Relaxed crystal structures

SrRhBi2 (Immm), relaxed in r2SCAN+rVV10:
{"group": "Immm", "cell": {"a": 4.873, "b": 9.809, "c": 18.184}, "sites": [["Sr", "4g", 0, 0.2404, 0], ["Sr", "4i", 0, 0, 0.2063], ["Rh", "8l", 0, 0.2485, 0.348], ["Bi", "4i", 0, 0, 0.4164], ["Bi", "4j", 0.5, 0, 0.0836], ["Bi", "8l", 0, 0.3361, 0.199]]}

KSrBi2 (P4/mmm), relaxed in r2SCAN+rVV10:
{"group": "P4/mmm", "cell": {"a": 4.467, "c": 7.461}, "sites": [["K", "1a", 0, 0, 0], ["Sr", "1b", 0, 0, 0.5], ["Bi", "2h", 0.5, 0.5, 0.2985]]}

Sr3Hg3Bi4 (I-43d), relaxed in r2SCAN+rVV10:
{"group": "I-43d", "cell": {"a": 10.745}, "sites": [["Sr", "12a", 0.375, 0, 0.25], ["Hg", "12b", 0.875, 0, 0.25], ["Bi", "16c", 0.0849, 0.0849, 0.0849]]}

Sr2Pd2Bi3 (Cmcm), relaxed in r2SCAN+rVV10:
{"group": "Cmcm", "cell": {"a": 4.85, "b": 21.57, "c": 7.378}, "sites": [["Sr", "4c", 0, 0.0303, 0.25], ["Sr", "4c", 0, 0.8366, 0.25], ["Pd", "8f", 0, 0.2921, 0.5477], ["Bi", "4c", 0, 0.2138, 0.25], ["Bi", "8f", 0, 0.4208, 0.0339]]}

Sr2Pd2Bi3 (C2/m), relaxed in r2SCAN+rVV10:
{"group": "C2/m", "cell": {"a": 23.067, "b": 4.842, "c": 7.195, "beta": 94.6}, "sites": [["Sr", "4i", 0.1932, 0, 0.2864], ["Sr", "4i", 0.414, 0, 0.3649], ["Pd", "4i", 0.2881, 0, 0.031], ["Pd", "4i", 0.9193, 0, 0.0628], ["Bi", "4i", 0.8111, 0, 0.2244], ["Bi", "4i", 0.4011, 0, 0.8784], ["Bi", "4i", 0.0253, 0, 0.2882]]}

SrNi4Bi12 (Im-3), relaxed in r2SCAN+rVV10:
{"group": "Im-3", "cell": {"a": 9.637}, "sites": [["Sr", "2a", 0, 0, 0], ["Ni", "8c", 0.25, 0.25, 0.25], ["Bi", "24g", 0, 0.1642, 0.3331]]}

SrNi4Bi12 (Im-3), relaxed in OFR2:
{"group": "Im-3", "cell": {"a": 9.608}, "sites": [["Sr", "2a", 0, 0, 0], ["Ni", "8c", 0.25, 0.25, 0.25], ["Bi", "24g", 0, 0.1643, 0.3331]]}

SrRhBi2 (Cmcm), relaxed in r2SCAN+rVV10:
{"group": "Cmcm", "cell": {"a": 4.741, "b": 19.12, "c": 5.003}, "sites": [["Sr", "4c", 0, 0.1098, 0.25], ["Rh", "4c", 0, 0.3157, 0.25], ["Bi", "4c", 0, 0.4527, 0.25], ["Bi", "4c", 0, 0.7459, 0.25]]}

SrPdBi2 (Immm), relaxed in r2SCAN+rVV10:
{"group": "Immm", "cell": {"a": 4.848, "b": 9.936, "c": 18.834}, "sites": [["Sr", "4g", 0, 0.2443, 0], ["Sr", "4i", 0, 0, 0.2004], ["Pd", "8l", 0, 0.2533, 0.351], ["Bi", "4i", 0, 0, 0.4201], ["Bi", "4j", 0.5, 0, 0.0791], ["Bi", "8l", 0, 0.338, 0.2009]]}
